Relaxed structures: InAs0.875P0.125/InAs0.125P0.875 on InAs0.375P0.625(001)

Each layer is strained to the substrate's lattice, and an alloy is one quasirandom cell.

Bulk InAs0.125P0.875, strained in its (001) plane (InAs0.125P0.875), relaxed in r2SCAN+rVV10:
{"group": "C2", "cell": {"a": 11.92, "b": 11.92, "c": 11.705, "beta": 90.0}, "sites": [["As", "4c", 0.1258, 0.1248, 0.126], ["In", "2a", 0, 0.255, 0], ["In", "2a", 0, 0.7497, 0], ["In", "2b", 0, 0.25, 0.5], ["In", "2b", 0, 0.7493, 0.5], ["In", "4c", 0.0002, 0.5005, 0.749], ["In", "4c", 0.0025, 0.9975, 0.7467], ["In", "4c", 0.2473, 0.7521, 0.7459], ["In", "4c", 0.2474, 0.4977, 0.0031], ["In", "4c", 0.2497, 0.5004, 0.5008], ["In", "4c", 0.2499, 0.7498, 0.2502], ["P", "4c", 0.1241, 0.6251, 0.1261], ["P", "4c", 0.1241, 0.6249, 0.6239], ["P", "4c", 0.1249, 0.3759, 0.3761], ["P", "4c", 0.1249, 0.8741, 0.8742], ["P", "4c", 0.1251, 0.8741, 0.376], ["P", "4c", 0.1252, 0.376, 0.8736], ["P", "4c", 0.1259, 0.1251, 0.6239]]}

A superlattice of the two layers (25 As, 48 In and 23 P atoms), relaxed in r2SCAN:
96
Lattice="8.4287 0 0 0 8.4287 0 0 0 36.0719" pbc="T T T"
In 8.425 8.427 0.721
In 8.376 4.217 0.779
In 4.269 4.255 0.813
In 4.218 8.384 0.754
As 2.097 4.22 2.287
P 6.333 4.222 2.312
As 2.097 8.423 2.284
As 6.332 8.424 2.293
In 2.102 2.108 3.832
In 6.327 2.146 3.801
In 2.096 6.321 3.841
In 6.333 6.286 3.81
As 4.223 2.112 5.364
As 8.42 2.112 5.386
As 4.223 6.317 5.364
As 8.42 6.317 5.386
In 4.219 0 6.913
In 0.001 4.22 6.943
In 4.214 4.215 6.92
In 8.424 8.423 6.937
As 2.117 4.225 8.482
As 6.312 4.225 8.482
As 2.117 8.418 8.482
As 6.312 8.418 8.483
In 2.11 2.112 10.019
In 6.318 2.107 10.012
In 2.152 6.316 10.059
In 6.279 6.321 10.052
As 4.218 2.115 11.565
As 8.424 2.116 11.564
P 4.22 6.314 11.564
As 8.425 6.314 11.561
In 8.391 4.217 13.127
In 4.25 4.256 13.084
In 4.216 8.387 13.054
In 8.428 8.427 13.098
As 2.119 4.22 14.62
P 6.308 4.222 14.598
As 2.121 8.423 14.627
As 6.308 8.424 14.627
In 6.309 2.164 16.111
In 6.315 6.267 16.12
In 2.119 2.11 16.171
In 2.114 6.319 16.18
As 4.235 2.128 17.709
As 8.408 2.128 17.682
As 4.235 6.302 17.709
As 8.408 6.302 17.682
In 4.272 0.001 19.232
In 8.373 8.423 19.205
In 4.218 4.215 19.291
In 8.425 4.221 19.264
P 2.096 4.224 20.726
P 6.333 4.223 20.734
As 2.097 8.42 20.701
P 6.334 8.42 20.733
In 2.062 2.143 22.193
In 6.366 2.108 22.167
In 2.102 6.287 22.23
In 6.327 6.32 22.205
As 4.22 2.11 23.668
P 8.422 2.112 23.678
P 4.22 6.316 23.666
P 8.423 6.317 23.675
In 8.424 4.217 25.133
In 0.001 8.426 25.126
In 4.218 4.255 25.165
In 4.213 8.386 25.157
P 2.1 4.22 26.595
P 6.329 4.22 26.593
P 2.1 8.422 26.594
P 6.329 8.422 26.593
In 2.108 2.106 28.041
In 6.321 2.112 28.033
In 6.327 6.317 28.043
In 2.102 6.322 28.051
P 4.219 2.113 29.492
P 8.424 2.113 29.489
P 4.219 6.316 29.492
P 8.424 6.316 29.491
In 4.251 0 30.932
In 8.427 4.22 30.947
In 8.393 8.423 30.922
In 4.215 4.214 30.958
P 2.101 4.223 32.406
P 6.328 4.222 32.403
As 2.102 8.42 32.435
P 6.328 8.42 32.413
In 6.364 2.111 33.841
In 2.061 2.162 33.899
In 2.102 6.267 33.934
In 6.327 6.316 33.877
As 4.232 2.125 35.363
P 8.408 2.127 35.368
P 4.233 6.299 35.358
P 8.41 6.302 35.365
